Relaxed structures: amorphous Al0.8Hf0.2O0.97N0.42 on 4H-SiC

The learned potential PET-MAD made the insulator by melting and quenching. DFT then relaxed each cell, the stacks only partly.

A periodic stack with two interfaces, and hydrogen caps where the channel is cut (Al40C120H24Hf10N24O56Si120), relaxed in r2SCAN:
394
Lattice="9.2284 5.328 0 -9.2284 5.328 0 0 0 45.0727" pbc="T T T"
Si 1.559 2.637 0.039
Si -1.541 2.656 0.017
Si 6.157 5.309 0.014
Si -4.609 7.962 0.016
Si 4.596 7.976 0.038
Si -6.1 5.299 0.097
Si 3.087 5.264 0.129
Si 1.513 7.952 0.056
C 0 1.777 0.625
C -4.579 4.408 0.642
C -1.534 4.422 0.608
C -3.075 7.065 0.564
C -0.026 7.094 0.612
C 3.068 7.069 0.641
C 6.141 7.094 0.608
C 1.547 9.746 0.596
C -1.507 9.763 0.57
C 1.54 4.413 0.659
C 4.632 4.41 0.67
C -6.139 7.074 0.672
Si -3.077 1.777 2.512
Si -0.001 1.776 2.511
Si -4.598 4.436 2.522
Si -1.539 4.44 2.494
Si 1.533 4.433 2.53
Si 4.62 4.43 2.538
Si -6.148 7.1 2.535
Si -3.073 7.093 2.48
Si -0.012 7.104 2.501
Si 3.074 7.097 2.538
Si -1.526 9.764 2.48
Si 1.53 9.764 2.507
C -1.538 0.888 3.142
C 1.538 0.888 3.142
C -6.152 3.552 3.142
C -3.076 3.552 3.142
C 0 3.552 3.142
C 3.076 3.552 3.142
C 6.152 3.552 3.142
C -4.614 6.216 3.142
C -1.538 6.216 3.142
C 1.538 6.216 3.142
C 4.614 6.216 3.142
C 0 8.88 3.142
Si -1.538 0.888 5.036
Si 1.538 0.888 5.036
Si -6.152 3.552 5.036
Si -3.076 3.552 5.036
Si 0 3.552 5.036
Si 3.076 3.552 5.036
Si 6.152 3.552 5.036
Si -4.614 6.216 5.036
Si -1.538 6.216 5.036
Si 1.538 6.216 5.036
Si 4.614 6.216 5.036
Si 0 8.88 5.036
C -3.076 1.776 5.666
C 0 1.776 5.666
C 3.076 1.776 5.666
C -7.69 4.44 5.666
C -4.614 4.44 5.666
C -1.538 4.44 5.666
C 1.538 4.44 5.666
C 4.614 4.44 5.666
C 7.69 4.44 5.666
C -3.076 7.104 5.666
C 0 7.104 5.666
C 3.076 7.104 5.666
Si -3.076 1.776 7.554
Si 0 1.776 7.554
Si 3.076 1.776 7.554
Si -7.69 4.44 7.554
Si -4.614 4.44 7.554
Si -1.538 4.44 7.554
Si 1.538 4.44 7.554
Si 4.614 4.44 7.554
Si 7.69 4.44 7.554
Si -3.076 7.104 7.554
Si 0 7.104 7.554
Si 3.076 7.104 7.554
C 0 0 8.178
C -4.614 2.664 8.178
C -1.538 2.664 8.178
C 1.538 2.664 8.178
C 4.614 2.664 8.178
C -6.152 5.328 8.178
C -3.076 5.328 8.178
C 0 5.328 8.178
C 3.076 5.328 8.178
C 6.152 5.328 8.178
C -1.538 7.992 8.178
C 1.538 7.992 8.178
Si 0 0 10.071
Si -4.614 2.664 10.071
Si -1.538 2.664 10.071
Si 1.538 2.664 10.071
Si 4.614 2.664 10.071
Si -6.152 5.328 10.071
Si -3.076 5.328 10.071
Si 0 5.328 10.071
Si 3.076 5.328 10.071
Si 6.152 5.328 10.071
Si -1.538 7.992 10.071
Si 1.538 7.992 10.071
C -3.076 1.776 10.702
C 0 1.776 10.702
C 3.076 1.776 10.702
C -7.69 4.44 10.702
C -4.614 4.44 10.702
C -1.538 4.44 10.702
C 1.538 4.44 10.702
C 4.614 4.44 10.702
C 7.69 4.44 10.702
C -3.076 7.104 10.702
C 0 7.104 10.702
C 3.076 7.104 10.702
H -3.076 1.776 11.772
H 0 1.776 11.772
H 3.076 1.776 11.772
H -7.69 4.44 11.772
H -4.614 4.44 11.772
H -1.538 4.44 11.772
H 1.538 4.44 11.772
H 4.614 4.44 11.772
H 7.69 4.44 11.772
H -3.076 7.104 11.772
H 0 7.104 11.772
H 3.076 7.104 11.772
H -3.076 1.776 15.632
H 0 1.776 15.632
H 3.076 1.776 15.632
H -7.69 4.44 15.632
H -4.614 4.44 15.632
H -1.538 4.44 15.632
H 1.538 4.44 15.632
H 4.614 4.44 15.632
H 7.69 4.44 15.632
H -3.076 7.104 15.632
H 0 7.104 15.632
H 3.076 7.104 15.632
C -3.076 1.776 16.702
C 0 1.776 16.702
C 3.076 1.776 16.702
C -7.69 4.44 16.702
C -4.614 4.44 16.702
C -1.538 4.44 16.702
C 1.538 4.44 16.702
C 4.614 4.44 16.702
C 7.69 4.44 16.702
C -3.076 7.104 16.702
C 0 7.104 16.702
C 3.076 7.104 16.702
Si 0 0 17.333
Si -4.614 2.664 17.333
Si -1.538 2.664 17.333
Si 1.538 2.664 17.333
Si 4.614 2.664 17.333
Si -6.152 5.328 17.333
Si -3.076 5.328 17.333
Si 0 5.328 17.333
Si 3.076 5.328 17.333
Si 6.152 5.328 17.333
Si -1.538 7.992 17.333
Si 1.538 7.992 17.333
C 0 0 19.227
C -4.614 2.664 19.227
C -1.538 2.664 19.227
C 1.538 2.664 19.227
C 4.614 2.664 19.227
C -6.152 5.328 19.227
C -3.076 5.328 19.227
C 0 5.328 19.227
C 3.076 5.328 19.227
C 6.152 5.328 19.227
C -1.538 7.992 19.227
C 1.538 7.992 19.227
Si -3.076 1.776 19.85
Si 0 1.776 19.85
Si 3.076 1.776 19.85
Si -7.69 4.44 19.85
Si -4.614 4.44 19.85
Si -1.538 4.44 19.85
Si 1.538 4.44 19.85
Si 4.614 4.44 19.85
Si 7.69 4.44 19.85
Si -3.076 7.104 19.85
Si 0 7.104 19.85
Si 3.076 7.104 19.85
C -3.076 1.776 21.738
C 0 1.776 21.738
C 3.076 1.776 21.738
C -7.69 4.44 21.738
C -4.614 4.44 21.738
C -1.538 4.44 21.738
C 1.538 4.44 21.738
C 4.614 4.44 21.738
C 7.69 4.44 21.738
C -3.076 7.104 21.738
C 0 7.104 21.738
C 3.076 7.104 21.738
Si -1.538 0.888 22.369
Si 1.538 0.888 22.369
Si -6.152 3.552 22.369
Si -3.076 3.552 22.369
Si 0 3.552 22.369
Si 3.076 3.552 22.369
Si 6.152 3.552 22.369
Si -4.614 6.216 22.369
Si -1.538 6.216 22.369
Si 1.538 6.216 22.369
Si 4.614 6.216 22.369
Si 0 8.88 22.369
C -1.538 0.888 24.262
C 1.538 0.888 24.262
C -6.152 3.552 24.262
C -3.076 3.552 24.262
C 0 3.552 24.262
C 3.076 3.552 24.262
C 6.152 3.552 24.262
C -4.614 6.216 24.262
C -1.538 6.216 24.262
C 1.538 6.216 24.262
C 4.614 6.216 24.262
C 0 8.88 24.262
Si -3.073 1.779 24.886
Si -0.002 1.78 24.898
Si 3.073 1.779 24.875
Si -7.692 4.443 24.898
Si -4.611 4.439 24.899
Si -1.54 4.444 24.901
Si 1.532 4.441 24.898
Si 4.612 4.445 24.876
Si 7.696 4.446 24.887
Si -3.076 7.105 24.879
Si -0.002 7.099 24.895
Si 3.074 7.109 24.903
C 3.075 1.792 26.747
C -3.078 1.793 26.756
C -0.005 1.805 26.773
C -7.691 4.461 26.797
C -4.615 4.451 26.804
C -1.553 4.465 26.782
C 1.528 4.458 26.795
C 4.604 4.468 26.758
C 7.703 4.461 26.767
C -3.083 7.13 26.765
C -0.011 7.106 26.798
C 3.063 7.129 26.837
Si 4.601 2.693 27.326
Si -1.546 8.02 27.339
Si 0.001 0.049 27.446
Si -4.591 2.674 27.411
Si -1.553 2.689 27.417
Si 1.54 2.674 27.412
Si 3.066 5.334 27.373
Si -6.149 5.353 27.376
Si -3.078 5.358 27.436
Si 6.161 5.352 27.387
Si 1.503 8.027 27.414
Si -0.027 5.32 27.469
O 4.591 2.744 28.999
O -6.136 5.503 29.03
O -1.572 8.036 29.038
O -4.488 2.609 29.074
N -1.555 2.71 29.138
N 1.586 2.679 29.145
O 3.065 5.318 29.079
N 6.177 5.327 29.086
O 1.337 8.016 29.087
N 0.059 0.092 29.162
N -0.064 5.267 29.221
N -3.112 5.45 29.157
Al 0.033 3.402 29.91
Al 6.262 3.669 30.027
Al -7.568 6.245 30.012
Al -1.498 0.92 30.123
Al 3.096 3.417 30.14
Al -4.652 6.223 30.1
Al -1.633 6.355 30.164
Al -0.073 9.089 30.18
Hf 4.702 6.229 30.345
Hf 1.422 6.318 30.348
Hf -3.008 3.709 30.412
O -3.15 7.349 30.941
O 7.674 4.482 30.996
O -6.01 7.105 30.961
O 4.678 4.243 31.078
O -4.77 4.596 31.139
O -0.186 7.296 31.083
O -2.994 1.781 31.205
O -0.24 2.11 31.239
O -7.842 4.68 31.183
O 1.909 4.424 31.266
N 3.088 7.196 31.367
Al -6.281 3.758 31.55
O -1.713 4.959 31.47
Hf -3.998 8.221 32.734
Al -0.201 2.266 33.067
Al 2.033 4.149 33.053
Al -8.219 4.87 33.075
Al 3.075 7.17 33.258
N 2.291 8.868 33.298
O 0.277 3.999 33.386
Hf -1.141 5.648 33.446
N 1.178 1.245 33.547
N 3.422 3.099 33.739
N -2.817 6.888 33.764
O -1.693 1.788 33.947
O 2.852 5.553 33.852
O -0.382 9.71 34.121
N 5.938 4.27 34.179
O -5.409 5.632 34.171
O 0.111 6.853 34.314
O 4.452 7.719 34.269
Al 2.632 1.603 34.504
Al 7.38 5.437 34.588
Al -5.833 3.947 34.73
O -2.28 4.547 34.723
Al 4.107 4.536 34.797
Al -3.807 5.701 34.944
Al -2.667 8.075 35.233
Al 0.332 8.388 35.163
Hf -3.077 2.784 35.457
O 1.986 8.771 35.896
N -4.503 4.209 36.085
O 6.641 6.16 36.149
O -1.181 8.438 36.199
O 2.649 1.731 36.339
N -3.599 6.92 36.377
N 4.072 4.298 36.546
O -0.031 0.883 36.903
Al 4.122 2.535 37.053
Al -1.495 1.5 37.481
N -2.231 3.254 37.511
Hf 3.28 8.759 37.542
Al 1.472 1.242 37.622
Hf -2.943 5.233 37.643
Al 4.943 5.311 37.759
O 4.642 7.176 37.913
Al -1.661 8.205 37.924
O 6.164 3.987 38.301
O -6.953 5.105 38.386
N -1.543 6.465 38.47
N 2.029 7.616 38.712
O -4.498 4.55 38.784
O -5.201 7.377 38.834
O 1.204 2.258 38.992
Al -3.323 2.597 39.049
O 6.854 6.354 38.983
O -0.67 9.297 39.024
O 3.94 4.994 39.273
Al -5.601 5.767 39.669
Al 2.581 6.114 39.672
Al 7.069 4.712 39.781
Hf 1.168 8.969 39.837
O 1.024 5.118 39.864
Al -0.46 6.169 39.89
Al 4.406 3.401 39.998
Al 1.129 3.369 40.272
O -3.469 3.141 40.739
O 0.242 7.528 40.95
N -6.676 4.803 40.993
O -4.37 6.068 41.039
N -3.209 8.685 40.955
O 2.847 3.342 41.056
O 3.074 6.868 41.149
O -1.555 5.723 41.217
O 7.696 5.45 41.318
O -0.273 2.996 41.355
Al -2.945 6.847 41.862
Hf -4.524 4.242 41.981
Al -0.818 1.482 42.247
Al 6.875 4.184 42.364
Al -1.269 4.356 42.442
Al -7.384 5.428 42.526
Al -0.08 7.044 42.634
Al 3.1 3.513 42.77
Al 3.035 6.879 42.805
N -3.046 5.123 43.201
N -1.61 7.974 43.201
N 0.226 0.273 43.268
N -0.005 5.356 43.339
O -1.548 2.681 43.416
O 4.529 2.737 43.448
O 1.534 7.732 43.435
O 4.333 7.95 43.443
O 1.761 2.659 43.484
O -5.991 5.235 43.529
O 3.116 5.221 43.492
O 6.147 5.298 43.477
Si -3.058 5.276 44.94
Si 0.041 0.038 44.972
Si 0.013 5.302 45.021
Si -1.57 7.982 44.968

A periodic stack with two interfaces, and hydrogen caps where the channel is cut (Al40C120H24Hf10N24O56Si120), relaxed in r2SCAN:
394
Lattice="9.2284 5.328 0 -9.2284 5.328 0 0 0 45.1557" pbc="T T T"
Si -4.64 2.707 0.044
Si 1.541 2.683 0.04
Si 3.136 5.334 0.049
Si 6.198 5.282 0.036
Si -4.552 8.006 0.02
Si -1.497 8.011 0.025
Si -9.209 5.338 0.079
C 0.002 1.785 0.637
C 3.101 1.8 0.592
C -7.642 4.444 0.577
C -1.493 4.443 0.555
C 1.587 4.442 0.633
C -4.585 4.479 0.599
C -3.03 7.083 0.586
C 0.03 7.081 0.575
C 3.073 7.113 0.637
C 6.136 7.099 0.617
C 4.64 4.428 0.658
C -1.49 9.769 0.692
Si -0.004 1.778 2.524
Si -7.674 4.434 2.495
Si -1.533 4.448 2.477
Si 1.546 4.44 2.521
Si 4.615 4.435 2.532
Si -4.609 4.452 2.495
Si -6.147 7.106 2.505
Si -3.065 7.092 2.493
Si 0.007 7.096 2.491
Si 3.069 7.108 2.518
Si 6.147 7.102 2.51
Si -1.531 9.769 2.545
C -1.538 0.888 3.142
C 1.538 0.888 3.142
C -6.152 3.552 3.142
C -3.076 3.552 3.142
C 0 3.552 3.142
C 3.076 3.552 3.142
C 6.152 3.552 3.142
C -4.614 6.216 3.142
C -1.538 6.216 3.142
C 1.538 6.216 3.142
C 4.614 6.216 3.142
C 0 8.88 3.142
Si -1.538 0.888 5.036
Si 1.538 0.888 5.036
Si -6.152 3.552 5.036
Si -3.076 3.552 5.036
Si 0 3.552 5.036
Si 3.076 3.552 5.036
Si 6.152 3.552 5.036
Si -4.614 6.216 5.036
Si -1.538 6.216 5.036
Si 1.538 6.216 5.036
Si 4.614 6.216 5.036
Si 0 8.88 5.036
C -3.076 1.776 5.666
C 0 1.776 5.666
C 3.076 1.776 5.666
C -7.69 4.44 5.666
C -4.614 4.44 5.666
C -1.538 4.44 5.666
C 1.538 4.44 5.666
C 4.614 4.44 5.666
C 7.69 4.44 5.666
C -3.076 7.104 5.666
C 0 7.104 5.666
C 3.076 7.104 5.666
Si -3.076 1.776 7.554
Si 0 1.776 7.554
Si 3.076 1.776 7.554
Si -7.69 4.44 7.554
Si -4.614 4.44 7.554
Si -1.538 4.44 7.554
Si 1.538 4.44 7.554
Si 4.614 4.44 7.554
Si 7.69 4.44 7.554
Si -3.076 7.104 7.554
Si 0 7.104 7.554
Si 3.076 7.104 7.554
C 0 0 8.178
C -4.614 2.664 8.178
C -1.538 2.664 8.178
C 1.538 2.664 8.178
C 4.614 2.664 8.178
C -6.152 5.328 8.178
C -3.076 5.328 8.178
C 0 5.328 8.178
C 3.076 5.328 8.178
C 6.152 5.328 8.178
C -1.538 7.992 8.178
C 1.538 7.992 8.178
Si 0 0 10.071
Si -4.614 2.664 10.071
Si -1.538 2.664 10.071
Si 1.538 2.664 10.071
Si 4.614 2.664 10.071
Si -6.152 5.328 10.071
Si -3.076 5.328 10.071
Si 0 5.328 10.071
Si 3.076 5.328 10.071
Si 6.152 5.328 10.071
Si -1.538 7.992 10.071
Si 1.538 7.992 10.071
C -3.076 1.776 10.702
C 0 1.776 10.702
C 3.076 1.776 10.702
C -7.69 4.44 10.702
C -4.614 4.44 10.702
C -1.538 4.44 10.702
C 1.538 4.44 10.702
C 4.614 4.44 10.702
C 7.69 4.44 10.702
C -3.076 7.104 10.702
C 0 7.104 10.702
C 3.076 7.104 10.702
H -3.076 1.776 11.772
H 0 1.776 11.772
H 3.076 1.776 11.772
H -7.69 4.44 11.772
H -4.614 4.44 11.772
H -1.538 4.44 11.772
H 1.538 4.44 11.772
H 4.614 4.44 11.772
H 7.69 4.44 11.772
H -3.076 7.104 11.772
H 0 7.104 11.772
H 3.076 7.104 11.772
H -3.076 1.776 15.632
H 0 1.776 15.632
H 3.076 1.776 15.632
H -7.69 4.44 15.632
H -4.614 4.44 15.632
H -1.538 4.44 15.632
H 1.538 4.44 15.632
H 4.614 4.44 15.632
H 7.69 4.44 15.632
H -3.076 7.104 15.632
H 0 7.104 15.632
H 3.076 7.104 15.632
C -3.076 1.776 16.702
C 0 1.776 16.702
C 3.076 1.776 16.702
C -7.69 4.44 16.702
C -4.614 4.44 16.702
C -1.538 4.44 16.702
C 1.538 4.44 16.702
C 4.614 4.44 16.702
C 7.69 4.44 16.702
C -3.076 7.104 16.702
C 0 7.104 16.702
C 3.076 7.104 16.702
Si 0 0 17.333
Si -4.614 2.664 17.333
Si -1.538 2.664 17.333
Si 1.538 2.664 17.333
Si 4.614 2.664 17.333
Si -6.152 5.328 17.333
Si -3.076 5.328 17.333
Si 0 5.328 17.333
Si 3.076 5.328 17.333
Si 6.152 5.328 17.333
Si -1.538 7.992 17.333
Si 1.538 7.992 17.333
C 0 0 19.227
C -4.614 2.664 19.227
C -1.538 2.664 19.227
C 1.538 2.664 19.227
C 4.614 2.664 19.227
C -6.152 5.328 19.227
C -3.076 5.328 19.227
C 0 5.328 19.227
C 3.076 5.328 19.227
C 6.152 5.328 19.227
C -1.538 7.992 19.227
C 1.538 7.992 19.227
Si -3.076 1.776 19.85
Si 0 1.776 19.85
Si 3.076 1.776 19.85
Si -7.69 4.44 19.85
Si -4.614 4.44 19.85
Si -1.538 4.44 19.85
Si 1.538 4.44 19.85
Si 4.614 4.44 19.85
Si 7.69 4.44 19.85
Si -3.076 7.104 19.85
Si 0 7.104 19.85
Si 3.076 7.104 19.85
C -3.076 1.776 21.738
C 0 1.776 21.738
C 3.076 1.776 21.738
C -7.69 4.44 21.738
C -4.614 4.44 21.738
C -1.538 4.44 21.738
C 1.538 4.44 21.738
C 4.614 4.44 21.738
C 7.69 4.44 21.738
C -3.076 7.104 21.738
C 0 7.104 21.738
C 3.076 7.104 21.738
Si -1.538 0.888 22.369
Si 1.538 0.888 22.369
Si -6.152 3.552 22.369
Si -3.076 3.552 22.369
Si 0 3.552 22.369
Si 3.076 3.552 22.369
Si 6.152 3.552 22.369
Si -4.614 6.216 22.369
Si -1.538 6.216 22.369
Si 1.538 6.216 22.369
Si 4.614 6.216 22.369
Si 0 8.88 22.369
C -1.538 0.888 24.262
C 1.538 0.888 24.262
C -6.152 3.552 24.262
C -3.076 3.552 24.262
C 0 3.552 24.262
C 3.076 3.552 24.262
C 6.152 3.552 24.262
C -4.614 6.216 24.262
C -1.538 6.216 24.262
C 1.538 6.216 24.262
C 4.614 6.216 24.262
C 0 8.88 24.262
Si -0.009 1.772 24.879
Si 3.077 1.778 24.891
Si -4.614 4.44 24.892
Si -1.556 4.446 24.905
Si 1.537 4.44 24.875
Si 4.623 4.442 24.925
Si -3.081 7.102 24.91
Si -0.008 7.105 24.911
Si 3.081 7.099 24.888
Si 6.143 7.099 24.903
Si -1.547 9.761 24.901
Si 1.535 9.762 24.884
C 1.516 4.443 26.747
C -0.043 1.759 26.776
C 3.059 1.773 26.779
C -4.637 4.437 26.791
C -1.599 4.449 26.805
C 4.624 4.45 26.823
C -3.106 7.097 26.802
C -0.031 7.103 26.823
C 3.075 7.093 26.775
C 6.119 7.102 26.798
C -1.563 9.742 26.791
C 1.523 9.749 26.774
Si 1.503 2.665 27.328
Si -0.038 10.61 27.347
Si -1.596 2.661 27.377
Si -6.166 5.314 27.358
Si -0.037 5.323 27.398
Si 3.066 5.319 27.366
Si -1.591 7.975 27.445
Si 1.536 7.957 27.426
Si 4.594 7.997 27.406
Si 4.607 2.674 27.492
Si -3.15 5.359 27.488
Si 6.181 5.348 27.563
O -0.072 5.147 29.005
O 2.99 5.225 29.04
O 1.689 7.847 29.023
O 0.073 10.563 29.044
N 1.443 2.638 29.11
O -4.587 2.748 29.082
O -1.577 2.72 29.065
O -6.251 5.306 29.05
O -3.435 5.496 29.14
O -1.771 8.052 29.095
N 4.53 2.697 29.194
N 6.505 5.535 29.228
Al -7.73 6.152 29.572
Al -0.141 3.584 29.704
Al 3.057 3.567 29.72
Al -1.536 9.618 29.997
Al -3.092 1.915 30.137
Al -4.808 4.492 30.332
Al -3.459 7.084 30.251
Hf 2.818 6.991 30.454
O 4.694 6.332 31.032
O -3.293 3.588 31.058
O -0.36 8.998 31.303
O 1.321 0.838 31.374
O 1.423 6.014 31.356
O -2.901 8.854 31.382
N 2.932 8.937 31.354
O 2.648 3.433 31.476
N -4.801 6.157 31.454
N -0.298 3.59 31.558
O -2.172 6.226 31.684
Al 5.838 5.235 31.75
N 7.376 6.285 31.826
Al 1.22 9.563 31.803
Al -1.994 4.422 31.91
Al 2.923 1.743 32.009
Al -0.271 1.781 32.079
Al 1.271 4.5 32.11
Hf -1.482 7.908 32.748
Al 3.026 8.479 33.188
O 3.123 6.788 33.295
Hf -4.206 5.883 33.434
O -2.528 4.478 33.646
O 5.578 5.325 33.559
N 1.345 9.256 33.603
O 0.053 1.364 33.751
O 1.354 4.327 33.845
Al 7.476 5.942 33.775
N -6.201 6.927 33.815
O -3.286 7.557 33.996
N -1.483 9.437 34.238
Al 4.032 5.842 34.345
O -0.254 6.928 34.288
N -5.364 4.306 34.433
Al -6.975 5.348 34.428
Al 2.477 3.14 34.79
Al 5.847 3.875 34.804
Al 0.108 8.663 34.887
N -1.933 1.869 35.23
Al -2.375 3.626 35.202
N 3.892 4.21 35.211
Hf 0.382 5.22 35.434
Al 0.027 1.652 35.615
O 4.138 6.876 35.816
O -7.868 5.677 35.854
Al -5.208 3.307 36.003
N 1.157 3.095 36.145
O -1.432 4.862 36.238
O -3.619 3.791 36.44
O 6.024 4.725 36.38
O 1.63 6.086 36.599
O 0.553 8.62 36.623
Al 6.837 6.257 36.798
O -0.667 0.74 37.133
Hf 4.104 5.217 37.143
Al -8.469 5.023 37.416
O 3.021 8.837 37.506
Al -2.774 4.779 37.637
Al 1.596 7.527 37.68
Al 1.836 2.703 37.896
O 3.523 3.473 38.189
N -4.096 5.949 38.217
N 5.639 6.366 38.283
Al -5.746 5.07 38.635
N -7.269 6.237 38.553
O -2.133 3.699 38.79
O 2.834 6.289 38.783
O 0.751 3.749 38.983
O 0.386 6.916 39.047
N -2.427 8.766 39.028
O 0.411 9.601 39.036
Hf -4.127 7.73 39.122
Al 6.683 5.336 39.482
Al 1.346 5.407 39.505
Al -0.707 8.33 39.493
Al -0.878 2.986 39.689
Hf 4.445 7.45 39.734
O -1.011 1.134 39.833
Al 0.753 0.511 40.01
N -5.507 4.007 40.141
N 5.492 5.113 40.92
O -4.076 7.269 41.143
O 1.078 1.96 41.245
O 1.504 5.021 41.234
O -0.982 8.677 41.244
O -3.434 2.567 41.341
O -0.934 3.781 41.301
O 3.202 7.01 41.44
O -7.945 4.755 41.51
Hf -6.164 3.713 42.047
Al 0.655 3.631 42.12
Hf -2.935 8.892 42.084
Al -2.405 3.71 42.329
Hf 5.029 6.315 42.486
Al 1.854 6.179 42.573
Al 0.057 9.012 42.642
Al 1.459 0.945 42.657
Al -4.432 6.345 42.651
N -3.094 5.218 43.239
N -6.08 5.558 43.284
N 1.481 7.942 43.282
O 0.422 5.186 43.441
O 1.413 2.62 43.531
O -1.661 2.655 43.532
N 6.193 5.083 43.52
O 3.22 5.47 43.541
O -4.385 7.932 43.517
O -4.8 2.78 43.554
O -9.104 5.317 43.562
O -1.387 8.223 43.552
Si -3.024 5.297 44.987
Si -1.556 2.653 45.144
Si 0.076 5.297 45.082
Si -6.101 5.37 45.075
Si 1.551 7.983 45.069
